Relaxed structures: CdCl2 on MoTe2

In the stack, the two sheets are strained by up to about 3% to share a cell.

The stack (Cd16Cl32Mo19Te38), relaxed in r2SCAN+rVV10:
105
Lattice="15.3773 0 0 7.6886 13.3171 0 0 0 24.1325" pbc="T T F"
Te 13.353 0.233 6.994
Te 7.284 0.934 6.994
Te 1.213 1.636 6.994
Te 10.522 2.336 6.994
Te 4.45 3.037 6.994
Te 13.758 3.738 6.995
Te 7.688 4.439 6.993
Te 16.996 5.139 6.994
Te 10.925 5.841 6.994
Te 4.855 6.542 6.994
Te 14.163 7.242 6.994
Te 8.093 7.944 6.994
Te 17.401 8.645 6.994
Te 11.33 9.345 6.994
Te 20.637 10.046 6.995
Te 14.567 10.747 6.994
Te 8.498 11.448 6.993
Te 17.805 12.149 6.994
Te 11.735 12.85 6.995
Mo 15.376 0.001 8.793
Mo 9.309 0.701 8.796
Mo 3.236 1.402 8.796
Mo 12.545 2.103 8.797
Mo 6.473 2.8 8.794
Mo 15.781 3.507 8.797
Mo 9.713 4.207 8.794
Mo 3.643 4.905 8.797
Mo 12.948 5.605 8.796
Mo 6.877 6.31 8.795
Mo 16.188 7.008 8.793
Mo 10.116 7.711 8.797
Mo 19.425 8.411 8.796
Mo 13.352 9.11 8.795
Mo 7.284 9.811 8.795
Mo 16.589 10.517 8.795
Mo 10.525 11.214 8.795
Mo 19.827 11.913 8.797
Mo 13.758 12.616 8.797
Te 13.351 0.228 10.596
Te 7.289 0.933 10.597
Te 1.208 1.637 10.595
Te 10.523 2.34 10.597
Te 4.451 3.034 10.601
Te 13.758 3.737 10.602
Te 7.685 4.437 10.586
Te 17 5.142 10.599
Te 10.923 5.844 10.6
Te 4.854 6.541 10.602
Te 14.166 7.238 10.591
Te 8.093 7.944 10.601
Te 17.398 8.65 10.59
Te 11.331 9.344 10.602
Te 20.64 10.045 10.601
Te 14.563 10.744 10.597
Te 8.502 11.45 10.588
Te 17.804 12.15 10.603
Te 11.734 12.854 10.6
Cl 2.239 1.277 14.238
Cl 6.072 1.282 14.235
Cl 9.917 1.275 14.236
Cl 13.768 1.285 14.237
Cl 4.153 4.612 14.231
Cl 8.003 4.61 14.249
Cl 11.845 4.607 14.233
Cl 15.684 4.607 14.234
Cl 6.077 7.939 14.231
Cl 9.923 7.938 14.23
Cl 13.762 7.945 14.242
Cl 17.611 7.932 14.244
Cl 7.994 11.265 14.247
Cl 11.843 11.266 14.232
Cl 15.693 11.269 14.236
Cl 19.532 11.27 14.231
Cd 0.31 0.171 15.682
Cd 4.154 0.17 15.68
Cd 7.999 0.17 15.681
Cd 11.843 0.169 15.68
Cd 2.232 3.5 15.681
Cd 6.075 3.499 15.682
Cd 9.922 3.499 15.682
Cd 13.765 3.499 15.68
Cd 4.155 6.827 15.68
Cd 7.999 6.83 15.681
Cd 11.842 6.828 15.681
Cd 15.687 6.827 15.682
Cd 6.075 10.157 15.681
Cd 9.922 10.156 15.681
Cd 13.765 10.158 15.681
Cd 17.61 10.159 15.681
Cl 4.156 2.391 17.126
Cl 8 2.389 17.125
Cl 11.843 2.39 17.125
Cl 15.69 2.39 17.125
Cl 6.077 5.719 17.125
Cl 9.923 5.72 17.125
Cl 13.766 5.72 17.124
Cl 17.61 5.718 17.126
Cl 8 9.048 17.125
Cl 11.843 9.049 17.126
Cl 15.689 9.049 17.125
Cl 19.533 9.049 17.124
Cl 9.922 12.377 17.125
Cl 13.767 12.378 17.124
Cl 17.611 12.378 17.126
Cl 21.454 12.379 17.125
